Relaxed structures: I-42d CuAlSe2(110) on F-43m GaN(110)

2 cells of CuAlSe2(110) on 6 of GaN(110), with [1-10] along [1-1-1]; the film is strained by +0.0% and −1.2% in the plane and +0.4% along its normal. The learned potential PET-MAD placed the film on the substrate, for up to three pairs of terminations. DFT then relaxed up to 6 Å on each side of the interface, with the rest of the substrate held and the rest of the film rigid, and the same atoms of each slab alone.

The interface (24 Al, 24 Cu, 72 Ga, 72 N and 48 Se atoms), relaxed in r2SCAN+rVV10:
240
Lattice="6.359 4.4965 0 -6.359 8.993 0 0 0 56" pbc="T T F"
N 0.003 3.362 7.258
N 3.182 3.362 7.258
N -3.177 7.858 7.258
N 0.003 7.858 7.258
N 3.182 7.858 7.258
N 0.003 12.355 7.258
Ga -1.588 2.466 7.486
Ga 1.592 2.466 7.486
Ga -4.767 6.962 7.486
Ga -1.588 6.962 7.486
Ga 1.592 6.962 7.486
Ga -1.588 11.459 7.486
Ga 0.002 0.015 8.815
Ga -3.177 4.512 8.815
Ga 0.002 4.512 8.815
Ga 3.182 4.512 8.815
Ga -3.177 9.008 8.815
Ga 0.002 9.008 8.815
N -1.588 5.612 8.855
N 1.591 5.612 8.855
N 4.771 5.612 8.855
N -4.768 10.109 8.855
N -1.588 10.109 8.855
N 1.591 10.109 8.855
N 0.001 3.382 10.44
N 3.18 3.382 10.44
N -3.179 7.878 10.44
N 0.001 7.878 10.44
N 3.18 7.878 10.44
N 0.001 12.375 10.44
Ga -1.589 2.258 10.467
Ga 1.591 2.258 10.467
Ga -4.768 6.754 10.467
Ga -1.589 6.754 10.467
Ga 1.591 6.754 10.467
Ga -1.589 11.251 10.467
Ga 0 0 12.033
N 1.59 1.124 12.033
Ga -3.179 4.497 12.033
Ga 0 4.497 12.033
Ga 3.18 4.497 12.033
N -1.59 5.621 12.033
N 1.59 5.621 12.033
N 4.769 5.621 12.033
Ga -3.179 8.993 12.033
Ga 0 8.993 12.033
N -1.59 10.117 12.033
N 1.59 10.117 12.033
Ga -1.59 2.248 13.623
Ga 1.59 2.248 13.623
N 0 3.372 13.623
N 3.179 3.372 13.623
Ga -4.769 6.745 13.623
Ga -1.59 6.745 13.623
Ga 1.59 6.745 13.623
N -3.179 7.869 13.623
N 0 7.869 13.623
N 3.179 7.869 13.623
Ga -1.59 11.241 13.623
N 0 12.365 13.623
Ga 0 0 15.213
N 1.59 1.124 15.213
Ga -3.18 4.496 15.213
Ga 0 4.497 15.213
Ga 3.18 4.497 15.213
N -1.59 5.621 15.213
N 1.59 5.621 15.213
N 4.769 5.621 15.213
Ga -3.179 8.993 15.213
Ga 0 8.993 15.213
N -1.59 10.117 15.213
N 1.59 10.117 15.213
Ga -1.59 2.248 16.802
Ga 1.59 2.248 16.802
N 0 3.372 16.802
N 3.179 3.372 16.802
Ga -4.769 6.745 16.802
Ga -1.59 6.745 16.802
Ga 1.59 6.745 16.802
N -3.179 7.869 16.802
N 0 7.869 16.802
N 3.179 7.869 16.802
Ga -1.59 11.241 16.802
N 0 12.365 16.802
Ga 0 0 18.392
N 1.59 1.124 18.392
Ga -3.179 4.497 18.392
Ga 0 4.497 18.392
Ga 3.18 4.497 18.392
N -1.59 5.621 18.392
N 1.59 5.621 18.392
N 4.769 5.621 18.392
Ga -3.179 8.993 18.392
Ga 0 8.993 18.392
N -1.59 10.117 18.392
N 1.59 10.117 18.392
Ga 1.6 2.238 19.975
N 0.006 3.36 19.957
N 3.179 3.366 19.981
Ga -1.583 6.74 19.988
Ga 1.592 6.75 19.98
Ga 4.761 6.751 19.959
N -3.171 7.86 19.984
N 0 7.872 19.994
N 3.176 7.88 19.983
Ga -1.589 11.236 19.993
Ga 1.582 11.247 19.971
N -0.006 12.365 19.977
Ga 0.014 4.49 21.507
N 4.758 5.634 21.516
N -4.751 10.093 21.547
Ga -0.012 0.02 21.553
Ga 3.188 4.5 21.562
N -1.581 5.604 21.587
N 1.59 5.624 21.573
Ga -3.166 8.977 21.564
Ga 0.009 9.001 21.585
Ga 3.154 9.019 21.56
N -1.588 10.115 21.614
N 1.581 10.148 21.555
Ga 1.644 2.215 23.149
N 0.023 3.29 23.069
Ga 4.713 6.758 23.121
N 3.187 3.366 23.158
Ga -1.561 6.704 23.198
Ga 1.59 6.762 23.174
N -3.124 7.824 23.195
N -0.021 7.85 23.185
N 3.142 7.897 23.156
Ga -1.566 11.294 23.182
Ga 1.549 11.278 23.182
N -0.016 12.405 23.15
Ga 0.087 4.54 24.434
N 4.701 5.7 24.637
Ga -3.111 9.117 24.594
N -4.736 10.005 24.628
Ga -0.086 0.194 24.652
Ga 3.213 4.604 24.685
N 1.59 5.582 24.731
Ga 0.025 9.045 24.72
Ga 3.05 9.107 24.671
N 1.514 10.153 24.671
N -1.543 5.43 24.762
N -1.531 10.208 24.884
Cu 1.683 6.347 26.533
Al -1.369 11.159 26.542
Al -1.371 5.646 26.619
Cu -4.406 9.621 26.638
Se 2.752 2.979 26.691
Se -0.287 7.689 26.824
Se -0.27 13.219 27.003
Se 2.97 9.033 27.192
Se -0.355 3.913 28.285
Cu -1.093 1.59 28.366
Se -3.565 8.331 28.545
Se 2.849 6.108 28.612
Al 1.83 10.583 28.601
Al 1.983 3.929 28.717
Se -0.542 10.45 28.744
Cu -1.245 8.226 28.971
Cu -1.181 4.747 30.404
Se 5.96 5.057 30.522
Se 2.781 2.706 30.596
Al 2.032 7.263 30.569
Al -4.373 9.448 30.553
Se 2.779 9.531 30.582
Cu -1.177 11.809 30.61
Se -0.344 7.024 30.724
Cu 1.993 3.84 32.541
Se 2.784 6.105 32.54
Al 5.174 6.084 32.545
Al -1.185 8.332 32.545
Se -3.575 8.353 32.54
Cu 1.993 10.584 32.541
Se -0.407 3.847 32.552
Se -0.407 10.592 32.552
Se 2.785 2.734 34.529
Al -1.185 4.96 34.525
Se 5.954 4.971 34.517
Se -0.405 7.22 34.517
Cu 1.996 7.212 34.523
Cu -4.363 9.461 34.523
Se 2.785 9.479 34.529
Al -1.185 11.705 34.525
Al 1.995 3.836 36.503
Se -0.395 3.857 36.498
Se 2.772 6.095 36.51
Cu 5.173 6.088 36.499
Se -3.587 8.344 36.51
Cu -1.186 8.336 36.499
Se -0.395 10.601 36.498
Al 1.995 10.581 36.503
Se 2.774 2.723 38.475
Cu -1.184 4.964 38.481
Se 5.964 4.982 38.487
Se -0.395 7.231 38.487
Al 1.995 7.209 38.483
Al -4.364 9.457 38.483
Se 2.774 9.468 38.475
Cu -1.184 11.709 38.481
Se -0.407 3.847 40.468
Cu 1.993 3.84 40.457
Se 2.784 6.105 40.456
Al 5.174 6.084 40.461
Al -1.185 8.332 40.461
Se -3.575 8.353 40.456
Se -0.407 10.592 40.468
Cu 1.993 10.584 40.457
Se 2.785 2.734 42.445
Al -1.185 4.96 42.441
Se 5.954 4.971 42.433
Se -0.405 7.22 42.433
Cu 1.996 7.212 42.439
Cu -4.363 9.461 42.439
Se 2.785 9.479 42.445
Al -1.185 11.705 42.441
Se -0.367 3.833 44.409
Al 2.03 3.841 44.421
Se 2.768 6.107 44.409
Se -3.591 8.355 44.409
Se -0.367 10.578 44.409
Al 2.03 10.586 44.421
Cu 5.171 6.063 44.47
Cu -1.188 8.311 44.47
Se 2.861 2.684 46.333
Se 2.861 9.429 46.333
Se 5.92 4.852 46.408
Se -0.439 7.101 46.408
Al 1.942 7.212 46.396
Al -4.417 9.46 46.396
Cu -1.036 4.62 46.612
Cu -1.037 11.365 46.612
Al -1.352 2.105 47.72
Cu 1.675 4.139 47.734
Al -1.352 8.85 47.72
Cu 1.675 10.884 47.734
Se 2.768 6.186 48.359
Se -3.591 8.434 48.359
Se -0.379 3.886 48.771
Se -0.379 10.63 48.771

The strained slab of I-42d CuAlSe2(110) alone (24 Al, 24 Cu and 48 Se atoms), relaxed in r2SCAN+rVV10:
96
Lattice="6.359 4.4965 0 -6.359 8.993 0 0 0 35.84" pbc="T T F"
Se 5.979 5.025 6.63
Se -0.38 7.272 6.63
Se 2.776 2.819 7.03
Se -3.583 5.067 7.03
Al -1.346 5.489 7.693
Cu 1.68 7.525 7.655
Cu -4.679 9.773 7.654
Al -1.346 12.234 7.693
Cu 5.314 5.761 8.784
Cu -1.045 8.008 8.784
Se -0.437 3.728 8.998
Al 1.948 3.842 9
Se -0.437 10.473 8.997
Al 1.948 10.586 9
Se 2.857 6.067 9.068
Se -3.502 8.315 9.067
Cu -1.184 4.941 10.937
Cu -1.184 11.685 10.937
Se 2.772 2.747 10.993
Se 5.991 4.966 10.991
Se -0.368 7.214 10.991
Al 2.032 7.222 10.992
Al -4.327 9.47 10.992
Se 2.772 9.492 10.992
Cu 2 3.846 12.967
Se -0.401 3.854 12.977
Se 2.791 6.112 12.965
Al 5.181 6.091 12.97
Al -1.178 8.339 12.97
Se -3.568 8.36 12.965
Se -0.401 10.599 12.977
Cu 1.999 10.591 12.967
Se 5.96 4.978 14.943
Se -0.399 7.226 14.943
Cu 2.002 7.219 14.948
Cu -4.357 9.468 14.948
Se 2.791 2.741 14.955
Al -1.179 4.967 14.95
Se 2.791 9.486 14.955
Al -1.179 11.712 14.95
Al 2.001 3.843 16.928
Se -0.389 3.864 16.923
Se 2.779 6.102 16.935
Cu 5.179 6.095 16.925
Cu -1.18 8.343 16.925
Se -3.58 8.351 16.935
Se -0.389 10.608 16.923
Al 2.001 10.588 16.928
Se 2.78 2.73 18.901
Cu -1.177 4.971 18.907
Se 5.971 4.989 18.913
Se -0.389 7.237 18.913
Al 2.001 7.215 18.908
Al -4.358 9.464 18.908
Se 2.78 9.475 18.901
Cu -1.177 11.716 18.907
Cu 2 3.846 20.883
Se -0.401 3.854 20.893
Se 2.791 6.112 20.881
Al 5.181 6.091 20.886
Al -1.178 8.339 20.886
Se -3.568 8.36 20.881
Se -0.401 10.599 20.893
Cu 1.999 10.591 20.883
Se 2.791 2.741 22.871
Al -1.179 4.967 22.866
Se 5.96 4.978 22.859
Se -0.399 7.226 22.859
Cu 2.002 7.219 22.864
Cu -4.357 9.468 22.864
Se 2.791 9.486 22.871
Al -1.179 11.712 22.866
Se -0.36 3.84 24.835
Al 2.037 3.848 24.846
Se 2.774 6.114 24.835
Se -3.585 8.362 24.835
Se -0.36 10.585 24.835
Al 2.037 10.592 24.846
Cu 5.178 6.07 24.895
Cu -1.181 8.318 24.895
Se 2.867 2.691 26.758
Se -3.492 4.939 26.758
Se 5.926 4.859 26.833
Se -0.433 7.108 26.833
Al 1.949 7.219 26.822
Al -4.411 9.467 26.822
Cu -1.03 4.627 27.038
Cu -1.03 11.372 27.038
Al -1.346 2.112 28.146
Al -1.346 8.857 28.146
Cu 1.681 4.146 28.159
Cu 1.681 10.891 28.159
Se 2.774 6.193 28.784
Se -3.585 8.441 28.784
Se -0.373 3.893 29.196
Se -0.373 10.637 29.196
